Relaxed structures: Ti3Sb on amorphous Al2O3

The learned potential PET-MAD made the oxide and the electrode by melting and quenching. DFT then relaxed the atoms toward forces of 0.1 eV/Å.

A periodic stack of oxide and electrode (Al58O87Sb15Ti44), relaxed in r2SCAN:
204
Lattice="10.5 0 0 0 10.5 0 0 0 27.8957" pbc="T T T"
Al 1.34 3.001 0.245
O 8.707 2.404 0.327
O 0.512 6.669 0.311
O 3.126 2.425 0.487
O 8.771 5.698 0.452
O 6.275 6.546 0.472
O 8.654 8.242 0.538
Al 8.194 10.017 0.461
Al 4.477 1.261 0.562
O 0.055 3.969 1.028
O 0.757 1.327 1.113
Al 4.873 5.718 1.161
O 3.235 6.317 1.404
Al 7.233 7.656 1.407
O 2.212 9.151 1.354
O 6.621 9.267 1.475
Al 10.186 5.591 1.652
O 8.275 0.506 2.002
O 5.484 1.269 1.999
Al 8.761 2.228 2.088
O 7.457 3.364 2.541
O 5.474 5.014 2.622
Al 0.653 1.05 2.826
Al 6.589 10.445 2.785
O 0.808 6.286 2.861
Al 2.515 6.509 3.005
O 7.124 6.988 3.039
Al 1.91 9.407 2.968
Al 6.04 2.485 3.175
Al 7.33 5.103 3.186
O 9.113 5.399 3.228
O 0.153 9.867 3.32
O 10.046 2.3 3.387
O 2.269 0.611 3.508
O 2.525 8.06 3.887
O 2.989 5.163 3.988
O 6.889 1.208 4.092
O 5.728 9.344 4.111
O 4.752 3.038 4.16
Al 10.312 6.141 4.336
Al 4.78 4.858 4.354
Al 6.285 7.656 4.434
O 6.734 4.737 4.819
O 4.954 6.606 4.926
Al 10.239 9.446 5.011
Al 10.311 3.032 5.065
O 0.092 7.693 5.182
Al 2.202 0.849 5.308
O 0.479 4.738 5.251
O 1.263 2.246 5.559
Al 2.279 4.883 5.626
Al 2.048 8.173 5.651
Al 4.95 10.003 5.665
O 3.91 0.973 5.798
Al 7.503 1.294 5.756
O 8.709 2.768 5.803
O 1.349 9.834 5.766
O 8.852 10.25 5.756
Al 4.613 2.63 5.895
O 7.256 7.722 5.902
O 3.825 4.184 6.165
O 3.812 8.741 6.18
Al 7.39 3.961 6.276
O 2.489 6.558 6.319
O 6.292 2.562 6.402
Al 4.221 7.024 6.491
O 6.443 10.441 6.509
Al 7.716 9.249 6.708
O 7.639 5.17 7.477
Al 7.125 6.846 7.632
O 5.318 6.88 7.796
O 7.815 8.434 8.203
Sb 10.323 6.264 9.455
Sb 2.775 3.095 9.61
Sb 6.755 2.53 9.692
Ti 7.73 5.104 9.717
Ti 5.211 6.999 9.801
Ti 8.026 7.932 10.118
Ti 2.232 5.683 10.531
Sb 3.245 8.978 10.549
Sb 9.771 10.091 10.475
Ti 1.713 0.793 10.661
Ti 4.578 1.025 10.677
Ti 0.277 3.717 11.077
Ti 4.86 4.415 11.107
Ti 7.437 0.711 11.71
Ti 0.795 7.875 11.848
Ti 6.567 6.278 11.956
Ti 5.825 8.996 11.957
Ti 9.226 5.984 12.051
Ti 7.57 3.651 12.248
Ti 3.842 6.972 12.407
Ti 2.489 2.706 12.462
Ti 10.426 1.128 12.664
Ti 8.572 8.949 12.889
Ti 3.137 0.071 13.091
Sb 5.259 2.208 13.073
Ti 1.717 5.282 13.172
Sb 9.945 3.894 13.88
Ti 4.885 4.98 13.865
Sb 0.805 9.488 14.233
Ti 8.101 1.842 14.271
Ti 6.543 7.634 14.332
Ti 9.948 7 14.426
Ti 6.248 10.403 14.463
Ti 7.572 5.171 14.731
Ti 4.205 8.635 14.86
Ti 2.14 7.107 15.03
Ti 1.154 1.956 15.102
Ti 3.931 1.69 15.465
Ti 8.899 10.096 15.536
Ti 6.106 3.179 15.678
Sb 2.906 4.388 15.788
Ti 5.076 6.297 16.3
Ti 0.198 5.32 16.355
Ti 8.1 7.404 16.409
Ti 2.458 10.336 16.448
Ti 9.059 3 16.613
Ti 5.731 9.299 16.905
Ti 7.191 1.063 17.028
Ti 0.306 8.098 16.969
Sb 0.043 0.709 17.552
Sb 7.127 4.941 17.621
Sb 3.267 8.007 17.576
Ti 2.039 2.651 17.695
Sb 4.502 1.244 18.176
Ti 4.461 4.078 18.324
Ti 2.046 5.667 18.266
Sb 8.195 9.242 18.36
Ti 9.239 6.411 18.663
Sb 10.432 3.857 19.017
O 1.925 6.238 20.188
O 4.644 4.838 20.271
O 9.482 7.129 20.541
Al 6.244 5.103 21.031
O 7.698 4.258 21.08
Al 3.373 5.778 21.078
Al 0.524 6.616 21.219
O 6.587 6.791 21.151
O 7.172 9.075 21.451
Al 9.277 3.926 21.616
Al 8.144 7.612 21.57
O 3.97 7.257 21.947
Al 5.576 8.12 21.984
O 6.806 1.743 22.178
O 10.43 5.183 22.188
Al 6.821 10.493 22.345
O 1.063 7.689 22.523
O 5.091 9.855 22.481
O 2.576 5.245 22.577
O 5.617 4.64 22.777
Al 5.72 2.879 22.907
O 9.256 2.983 23.1
O 4.208 1.991 23.236
Al 2.631 7.025 23.31
O 8.747 7.459 23.255
Al 1.099 4.912 23.483
O 8.046 0.108 23.61
O 6.149 7.558 23.59
Al 8.075 1.889 23.727
Al 4.025 10.498 23.679
Al 5.545 5.952 23.982
O 2.353 0.637 24.071
Al 2.694 2.377 24.128
O 1.219 3.278 24.124
Al 10.34 7.537 24.108
O 3.017 8.722 24.365
O 6.524 2.619 24.541
O 1.18 6.356 24.515
O 3.919 6.268 24.559
O 10.477 9.332 24.616
Al 7.623 7.528 24.751
Al 1.628 9.779 24.914
O 5.037 0.262 25.136
O 9.07 1.566 25.258
Al 10.323 2.844 25.254
O 6.724 5.972 25.336
Al 8.915 10.213 25.255
Al 5.145 1.985 25.402
O 3.66 2.954 25.488
Al 3.884 7.645 25.589
O 7.507 9.121 25.598
O 9.261 7.2 25.671
O 9.838 4.265 26.048
O 5.265 8.176 26.352
Al 5.925 9.751 26.391
O 0.851 2.121 26.611
O 1.768 10.059 26.652
O 2.777 7.582 26.943
Al 6.443 5.427 26.956
Al 3.7 3.595 27.132
O 7.315 3.946 27.07
O 9.526 10.261 27.117
O 5.351 2.273 27.183
O 7.01 0.439 27.285
Al 7.189 2.211 27.33
Al 0.514 0.577 27.412
O 2.191 4.504 27.399
Al 9.507 7.085 27.382
O 4.787 4.912 27.464
Al 9.085 4.087 27.575
Al 2.92 9.21 27.726
O 4.357 10.216 27.696
Al 2.126 6.208 27.815

A periodic stack of oxide and electrode (Al58O87Sb15Ti44), relaxed in r2SCAN:
204
Lattice="10.5 0 0 0 10.5 0 0 0 27.0745" pbc="T T T"
O 9.968 0.692 0.034
O 2.524 1.612 0.33
O 7.199 2.211 0.289
O 6.882 7.272 0.496
O 2.272 9.673 0.576
Al 2.256 7.756 0.673
Al 8.328 0.951 0.844
O 4.152 7.858 0.934
Al 0.394 9.765 0.904
O 5.206 3.431 1.091
O 0.394 2.955 1.194
Al 7.04 3.9 1.153
Al 1.509 4.452 1.273
O 2.344 6.123 1.446
O 0.666 8.088 1.634
Al 2.499 0.618 1.753
O 10.434 5.189 1.901
Al 7.238 7.01 2.242
O 6.775 5.332 2.307
O 0.912 0.265 2.443
O 8.705 0.485 2.444
Al 9.803 3.601 2.437
Al 4.26 3.133 2.543
O 8.082 3.34 2.458
Al 0.033 6.782 2.625
Al 4.532 8.107 2.646
O 2.743 4.037 2.666
O 3.743 1.405 2.845
O 8.826 7.201 3.018
O 6.261 8.324 2.979
Al 2.762 5.757 3.112
Al 10.051 0.858 3.457
O 4.22 6.597 3.52
O 3.676 9.343 3.579
O 10.257 2.615 3.85
O 5.298 3.551 3.922
Al 7.23 4.293 3.914
O 1.289 6.354 3.854
Al 4.264 0.42 4.222
O 8.993 4.975 4.392
O 6.023 0.301 4.614
Al 6.475 9.069 4.638
O 6.808 5.966 4.836
Al 8.489 6.683 4.805
O 9.834 0.039 5.021
Al 5.135 6.428 5.124
O 7.745 2.977 5.196
Al 9.655 3.584 5.285
O 7.94 8.456 5.304
O 5.107 8.197 5.431
Al 4.372 3.608 5.5
Al 3.41 8.804 5.548
Al 1.079 6.407 5.638
O 10.019 7.274 5.625
O 3.458 0.084 5.799
Al 6.736 1.633 5.774
O 2.821 2.813 5.807
O 4.204 5.245 5.893
Al 9.555 8.957 5.886
O 0.669 4.674 5.979
O 2.244 7.668 5.963
O 5.166 2.231 6.305
Al 9.493 0.883 6.644
O 10.241 2.451 6.575
O 7.73 0.71 6.9
Al 1.393 3.257 6.863
Al 3.545 1.493 7.001
O 10.017 9.849 7.352
O 2.103 2.014 7.984
Sb 5.341 7.898 8.572
Ti 7.213 9.91 8.678
Sb 1.655 5.092 9.246
Sb 8.704 7.273 9.166
Ti 9.977 9.669 9.336
Sb 4.913 1.119 9.376
Sb 2.383 9.552 9.843
Ti 1.97 2.343 9.957
Ti 3.465 6.874 10.222
Sb 9.843 1.741 10.281
Sb 6.944 3.817 10.699
Ti 9.749 4.477 10.745
Ti 7.305 0.879 10.838
Ti 6.458 6.563 10.765
Ti 0.537 7.66 10.876
Ti 4.032 4.065 11.001
Ti 5.356 9.24 11.159
Ti 8.267 8.884 11.546
Ti 3.593 0.835 11.84
Ti 0.873 0.017 12.031
Ti 1.632 5.388 12.023
Ti 2.797 8.479 12.364
Ti 0.597 2.782 12.601
Sb 9.3 6.441 12.635
Ti 4.331 6.215 12.696
Ti 8.526 2.347 12.885
Ti 5.661 2.651 12.91
Ti 6.956 5.194 13.285
Ti 6.741 0.143 13.432
Ti 6.284 7.888 13.449
Ti 2.901 2.814 13.503
Ti 9.369 10.161 13.86
Ti 0.635 8.05 13.977
Ti 4.369 9.866 14.04
Ti 10.08 4.605 14.601
Ti 1.833 0.085 14.746
Ti 4.633 4.481 14.75
Sb 2.161 5.732 14.716
Ti 8.556 7.559 15.125
Ti 10.264 1.956 15.172
Ti 7.242 3.476 15.24
Ti 4.984 1.696 15.253
Ti 3.31 8.09 15.637
Ti 6.087 6.392 15.908
Ti 6.451 9.172 15.927
Sb 7.853 0.948 16.116
Ti 2.169 3.283 16.116
Ti 9.984 9.533 16.364
Ti 0.446 6.892 16.632
Ti 3.834 0.064 16.932
Sb 8.55 5.306 16.981
Sb 4.951 3.576 17.309
Sb 1.25 1.042 17.44
Ti 3.268 5.753 17.384
Ti 8.146 7.861 17.895
Ti 0.238 3.897 18.03
Sb 4.908 8.051 17.956
Ti 2.156 8.797 18.176
Sb 1.251 6.156 19.188
Al 3.434 0.212 19.828
O 4.745 1.552 19.923
O 7.984 8.187 19.916
O 10.237 3.038 20.02
O 7.675 0.675 20.103
O 2.2 9.419 20.145
Al 9.03 1.825 20.534
O 10.105 0.436 20.564
O 2.386 1.605 20.61
O 4.719 4.189 20.611
Al 8.742 9.672 20.645
Al 6.01 0.686 20.757
O 4.852 9.8 20.804
Al 3.821 2.743 20.886
Al 1.165 2.791 21.089
Al 7.526 6.927 21.059
Al 0.849 9.837 21.108
O 5.71 6.966 21.159
O 7.437 5.104 21.385
O 10.139 8.594 21.402
O 2.303 4.048 21.503
Al 5.63 5.232 21.507
Al 4.768 8.351 21.737
O 8.521 2.4 22.17
O 6.231 1.286 22.388
O 8.253 9.901 22.366
Al 8.308 4.121 22.601
O 4.041 2.64 22.75
O 8.074 7.274 22.687
O 0.718 2.468 22.834
O 3.343 8.298 22.832
O 1.254 10.227 22.824
Al 3.378 4.263 22.87
Al 9.344 8.514 23.008
Al 7.844 0.908 23.237
O 4.919 5.172 23.182
O 5.714 8.719 23.209
O 9.736 4.746 23.433
Al 1.862 8.781 23.637
Al 0.582 1.027 23.825
Al 5.2 1.75 23.799
Al 0.667 3.881 23.898
O 0.359 7.912 23.908
Al 7.021 7.892 23.988
O 7.433 4.181 24.168
O 2.237 4.729 24.178
Al 4.306 9.198 24.239
O 9.432 0.627 24.326
O 4.162 0.461 24.43
O 6.737 0.898 24.702
O 8.403 8.708 24.709
Al 5.775 4.84 24.751
O 6.644 6.527 25.087
O 2.706 9.199 25.127
O 5.209 3.136 25.21
Al 8.935 4.425 25.223
O 1.548 1.286 25.251
O 10.358 3.355 25.447
Al 0.177 7.408 25.587
O 5.407 8.771 25.671
Al 2.715 5.377 25.812
O 9.441 6.172 25.771
Al 9.126 10.043 25.767
O 4.446 5.821 25.933
Al 2.992 0.388 25.996
Al 6.184 10.349 26.019
O 1.775 6.882 26.166
Al 7.834 6.404 26.405
O 10.314 8.876 26.456
Al 1.003 2.401 26.655
O 2.057 4.073 26.732
O 7.731 4.677 26.739
Al 5.243 7.3 26.669
O 4.861 0.695 26.846
Al 5.484 2.341 26.788
O 7.685 10.123 26.887

A periodic stack of oxide and electrode (Al58O87Sb15Ti44), relaxed in r2SCAN:
204
Lattice="10.5 0 0 0 10.5 0 0 0 27.8068" pbc="T T T"
O 8.453 8.343 0.123
O 0.32 0.014 0.215
O 6.133 0.054 0.461
O 8.308 1.798 0.539
O 5.865 7.428 0.46
Al 6.654 5.896 0.719
Al 6.756 8.885 0.782
Al 9.545 7.117 0.867
Al 9.8 1.07 1.062
Al 2.32 1.393 1.461
Al 3.663 5.945 1.515
O 5.296 5.088 1.648
Al 2.056 8.635 1.614
O 8.168 6.274 1.721
O 0.559 7.519 1.84
Al 7.177 0.877 1.858
O 0.618 1.805 2.086
O 3.184 2.698 2.125
O 3.37 7.59 2.34
O 2.403 10.273 2.311
O 2.342 5.184 2.447
O 6.255 2.188 2.492
O 6.934 9.518 2.479
O 8.921 0.596 2.58
Al 5.67 3.748 2.891
Al 1.086 6.241 3.117
Al 8.283 5.86 3.429
Al 2.702 3.609 3.494
O 10.037 5.411 3.472
Al 10.214 1.234 3.558
O 7.109 4.517 3.81
O 4.342 4.157 4.043
Al 2.422 0.191 4.063
Al 6.875 8.857 4.093
O 8.104 7.474 4.2
Al 3.616 7.717 4.177
O 1.725 7.301 4.385
O 5.471 7.81 4.352
O 0.671 0.018 4.488
O 2.771 1.851 4.555
O 9.729 2.56 4.561
O 1.528 4.333 4.715
O 3.389 9.425 4.779
Al 10.233 4.258 4.883
O 6.88 10.11 5.49
Al 7.238 4.185 5.62
O 8.746 5.282 5.623
O 3.836 6.488 5.582
Al 4.347 4.793 5.674
O 5.462 2.378 5.757
Al 8.63 7.095 5.881
Al 3.761 2.066 6.036
Al 5.505 7.103 6.045
O 10.064 8.085 6.034
Al 1.256 7.375 6.117
Al 0.224 9.779 6.106
O 5.959 5.274 6.213
Al 6.669 1.272 6.324
Al 9.584 2.18 6.387
O 7.863 2.651 6.395
O 0.116 3.55 6.642
O 3.293 3.723 6.627
Al 1.654 4.368 6.587
O 7.162 7.68 6.625
Al 3.426 9.558 6.616
O 1.738 8.986 6.743
O 9.791 0.537 6.77
O 3.504 0.7 7.004
O 1.338 5.969 7.026
O 4.857 8.575 6.968
Al 6.503 9.266 7.186
O 6.52 0.405 7.892
Sb 9.246 6.575 9.535
Sb 6.66 7.921 9.747
Ti 6.41 0.266 9.943
Sb 0.22 3.198 9.874
Sb 4.423 4.896 10.075
Sb 3.35 9.163 10.301
Sb 9.199 0.029 10.614
Ti 8.106 2.732 10.599
Ti 1.51 0.776 11.018
Ti 0.561 8.408 10.983
Ti 6.907 5.563 11.159
Ti 5.649 2.715 11.265
Ti 2.452 3.485 11.319
Ti 2.622 6.554 11.636
Ti 10.139 5.29 11.808
Ti 8.545 7.998 12.059
Ti 4.391 0.554 12.183
Ti 5.529 8.552 12.172
Ti 10.048 2.462 12.628
Ti 7.269 0.533 12.74
Ti 7.619 3.661 13.022
Ti 4.45 4.507 12.99
Ti 2.511 9.38 13.023
Ti 10.359 10.11 13.118
Ti 2.132 1.817 13.318
Ti 0.56 7.399 13.49
Ti 1.812 5.006 13.648
Sb 6.457 6.292 13.875
Ti 3.624 7.098 13.942
Ti 8.053 8.665 14.227
Sb 5.52 2.067 14.374
Ti 9.151 5.481 14.677
Ti 5.253 9.539 14.8
Ti 8.323 1.988 15.107
Ti 2.99 0.706 15.218
Sb 0.484 3.184 15.208
Ti 3.378 3.512 15.451
Ti 0.064 0.36 15.654
Ti 9.933 7.966 16
Ti 2.425 8.4 15.965
Ti 4.279 6.158 16.175
Ti 6.739 4.375 16.252
Ti 1.179 5.782 16.277
Ti 7.115 7.279 16.321
Ti 7.734 10.172 16.316
Ti 4.714 0.981 17.05
Ti 9.547 3.389 17.442
Ti 8.888 5.839 17.513
Ti 1.911 2.773 17.625
Sb 4.904 8.498 17.662
Sb 1.941 0.001 17.859
Sb 7.246 1.929 17.953
Sb 4.486 3.962 17.998
Ti 9.699 0.646 18.233
Ti 0.919 7.739 18.217
Sb 8.514 8.453 18.384
Ti 6.138 6.059 18.806
Ti 3.233 6.406 18.916
Sb 0.678 5.019 18.977
O 9.582 0.618 20.425
Al 8.151 1.927 20.73
O 6.699 6.001 20.747
Al 8.551 9.631 20.735
O 3.15 6.642 20.917
O 10.235 8.792 20.967
O 6.829 3.172 21.092
O 7.29 0.351 21.229
O 4.654 1.175 21.234
O 3.743 3.717 21.242
O 2.475 9.804 21.177
O 1.331 1.587 21.292
O 5.15 8.705 21.343
Al 0.654 10.3 21.368
O 9.22 3.163 21.507
Al 5.186 2.877 21.642
Al 3.363 8.313 21.599
Al 2.951 0.992 21.664
Al 7.865 4.589 21.769
Al 6.39 7.43 21.762
Al 5.707 10.359 21.816
Al 2.882 5.063 21.861
O 7.944 8.308 21.877
O 9.263 5.808 21.992
Al 9.563 7.544 21.991
Al 0.395 2.905 22.052
O 1.191 4.54 22.29
O 0.61 10.04 23.146
Al 0.052 5.544 23.24
O 0.28 7.295 23.268
O 2.992 7.997 23.288
O 2.929 1.122 23.428
O 5.233 2.779 23.426
O 7.294 4.796 23.398
O 5.845 7.184 23.425
O 3.579 5.31 23.472
O 5.427 10.397 23.532
O 0.322 2.349 23.722
Al 1.335 0.779 24.235
Al 4.172 6.882 24.194
Al 1.347 8.441 24.178
Al 4.471 1.373 24.314
Al 4.547 4.104 24.432
Al 6.768 6.014 24.47
O 10.334 4.941 24.858
Al 5.576 9.475 25.084
O 5.261 5.495 25.246
O 1.918 9.802 25.232
O 3.721 2.835 25.331
Al 0.145 3.15 25.343
O 8.139 6.589 25.484
O 2.003 6.981 25.522
O 4.468 8.105 25.55
O 7.17 9.184 25.59
O 4.791 0.399 25.797
O 10.217 8.685 25.806
O 1.102 1.636 25.854
Al 8.534 8.298 26.08
O 9.079 3.337 26.198
Al 9.021 5.192 26.25
Al 2.499 2.511 26.502
O 1.495 3.972 26.556
Al 1.425 5.723 26.691
Al 3.199 7.688 26.677
Al 0.931 9.641 26.679
O 6.022 2.572 27.003
Al 7.645 3.016 27.242
Al 5.09 1.176 27.336
O 7.578 4.831 27.442
O 10.239 6.044 27.378
O 3.238 1.443 27.715
O 2.963 6.195 27.698
O 2.26 8.791 27.682

A periodic stack of oxide and electrode (Al58O87Sb15Ti44), relaxed in r2SCAN:
204
Lattice="10.5 0 0 0 10.5 0 0 0 26.9774" pbc="T T T"
O 8.033 2.999 0.151
O 8.93 5.633 0.209
O 8.304 0.247 0.28
Al 4.895 5.045 0.436
O 5.366 3.279 0.615
Al 7.657 6.863 0.668
O 5.907 6.398 0.762
O 3.181 5.095 0.925
O 3.722 8.395 1.139
O 4.51 0.671 1.157
O 0.653 6.242 1.328
Al 2.071 7.498 1.283
Al 2.895 10.058 1.309
Al 0.715 1.922 1.467
Al 6.924 3.045 1.546
O 7.133 8.379 1.601
Al 5.366 7.958 1.819
O 1.546 3.335 1.941
Al 8.536 0.495 1.966
O 2.109 0.97 2.051
O 1.436 9.008 2.056
O 7.003 1.384 2.363
O 9.816 1.636 2.539
Al 2.136 4.94 2.452
O 8.256 6.421 2.49
Al 5.393 0.663 2.666
Al 10.028 6.077 2.723
O 9.241 9.576 2.663
O 6.806 4.219 2.761
O 2.627 6.673 2.841
Al 8.235 8.195 3.017
O 5.382 9.451 3.032
Al 2.712 2.318 3.153
O 5.303 6.834 3.359
O 3.301 4.004 3.532
O 0.605 5.042 3.637
Al 0.422 9.076 3.584
O 4.337 1.6 3.721
Al 6.665 5.625 3.755
O 9.911 7.531 3.838
Al 3.636 7.017 4.229
Al 10.3 1.498 4.264
O 1.509 1.905 4.418
O 7.49 8.214 4.651
Al 5.896 9.02 4.683
O 10.369 10.326 4.804
O 1.73 8.497 4.865
Al 3.994 4.355 5.127
O 7.995 5.621 5.116
O 5.647 4.934 5.22
O 6.063 0.211 5.265
O 8.987 2.098 5.317
Al 1.157 5.088 5.309
O 4.338 8.356 5.267
O 2.895 5.761 5.372
Al 4.727 1.551 5.516
Al 9.028 7.095 5.476
Al 7.454 1.225 5.863
O 6.326 2.558 5.947
Al 2.99 9.322 5.882
O 3.253 0.525 6.047
O 3.61 2.924 6.045
Al 7.119 4.215 6.02
O 0.881 3.578 6.129
O 0.173 6.277 6.095
Al 2.005 2.009 6.177
Al 0.926 7.821 6.428
O 9.773 8.451 6.474
Al 9.915 10.224 6.618
O 8.205 0.099 6.94
Al 9.905 2.869 6.885
O 0.403 1.249 6.966
O 8.424 3.854 7.19
O 2.189 8.665 7.308
Ti 7.709 9.711 8.683
Sb 0.936 3.688 9.146
Ti 2.434 9.65 9.075
Ti 8.538 4.072 9.216
Ti 0.259 0.846 9.335
Sb 8.072 6.903 9.329
Sb 5.105 8.244 9.451
Sb 6.039 3.098 9.795
Ti 5.324 0.409 9.902
Ti 9.955 8.79 10.148
Ti 8.084 1.135 10.339
Ti 2.693 1.761 10.312
Sb 1.872 7.387 10.552
Ti 10.208 5.664 10.666
Ti 5.944 5.748 10.807
Ti 2.253 4.702 11.346
Ti 10.204 2.573 11.405
Ti 6.78 9.296 11.646
Ti 1.478 10.056 11.655
Ti 4.463 3.175 12.01
Ti 7.864 3.929 12.219
Ti 4.058 7.922 12.169
Ti 8.174 6.675 12.309
Ti 9.391 10.292 12.323
Sb 4.151 0.336 12.382
Ti 6.742 1.48 12.708
Ti 0.095 7.715 12.785
Ti 0.059 4.637 13.105
Ti 1.705 2.027 13.155
Ti 5.614 5.067 13.599
Sb 2.873 4.611 13.937
Sb 6.198 7.76 14.036
Ti 9.34 2.066 14.121
Ti 7.758 10.075 14.257
Sb 2.323 8.903 14.354
Ti 4.201 2.126 14.524
Ti 9.003 4.976 14.843
Ti 6.721 2.954 15.022
Ti 8.988 7.681 15.138
Ti 10.427 10.138 15.087
Ti 4.994 10.104 15.199
Ti 1.17 6.374 15.274
Ti 4.036 7.013 15.593
Ti 0.968 3.492 15.701
Ti 6.813 5.795 15.959
Ti 2.464 0.777 16.247
Ti 4.187 4.321 16.293
Ti 7.632 0.638 16.562
Ti 6.542 8.368 16.761
Sb 8.921 3.079 16.877
Ti 1.24 8.44 17.008
Sb 5.155 1.772 17.183
Ti 9.982 6.088 17.35
Sb 9.15 9.035 17.618
Ti 0.206 0.927 17.745
Ti 2.392 5.974 17.733
Sb 3.908 8.938 17.759
Sb 2.174 3.111 18.105
Sb 5.231 6.079 18.176
O 9.631 5.757 19.228
O 0.272 0.591 19.818
Al 0.129 7.193 19.945
O 3.12 0.3 20.389
Al 9.188 4.517 20.351
Al 1.554 10.039 20.449
O 7.995 1.56 20.489
O 7.445 4.174 20.461
O 1.541 8.275 20.461
Al 9.668 1.546 20.797
O 10.344 3.246 20.762
O 5.05 2.847 20.944
O 1.192 5.881 20.904
O 9.398 8.022 20.871
Al 3.629 1.778 21.069
Al 6.795 2.609 21.097
O 6.615 7.197 21.426
Al 1.218 4.191 21.496
O 2.708 3.264 21.566
Al 7.247 5.554 21.577
Al 2.261 7.135 21.756
O 8.99 5.412 21.92
Al 8.051 8.258 21.897
Al 4.272 4.182 22.01
O 3.778 8.292 21.958
O 3.656 5.88 22.06
Al 5.04 7.085 22.332
O 1.589 10.263 22.285
O 9.626 1.027 22.545
O 5.923 4.944 22.5
O 7.354 9.699 22.493
Al 3.328 9.87 22.561
O 4.138 0.931 22.654
O 6.759 1.998 22.893
Al 7.939 0.655 23.129
O 0.662 4.578 23.117
Al 10.054 6.202 23.232
O 1.144 7.364 23.322
Al 0.561 0.563 23.427
O 8.528 7.356 23.409
Al 5.149 1.913 23.698
O 4.495 3.531 23.718
O 5.634 6.915 24.034
O 1.182 2.004 24.315
Al 5.412 5.051 24.327
O 3.243 9.233 24.299
Al 0.39 3.639 24.547
Al 7.356 6.951 24.654
Al 1.592 8.458 24.741
O 8.122 0.471 24.91
O 9.718 5.679 24.929
O 0.735 10.055 24.862
O 9.293 3.064 25.052
O 7.041 5.166 25.149
O 4.886 1.193 25.302
Al 4.261 9.947 25.567
O 4.28 4.976 25.741
Al 1.573 1.053 25.82
Al 8.484 4.437 25.898
O 1.121 4.54 25.957
O 7.889 7.878 26.086
O 5.762 9.361 26.084
Al 7.457 9.666 26.098
Al 8.88 1.635 26.162
O 1.384 7.481 26.275
Al 2.752 4.24 26.383
O 2.818 2.478 26.453
Al 0.171 6.062 26.465
O 2.747 10.371 26.522
O 0.16 1.501 26.843
Al 4.431 1.91 26.878
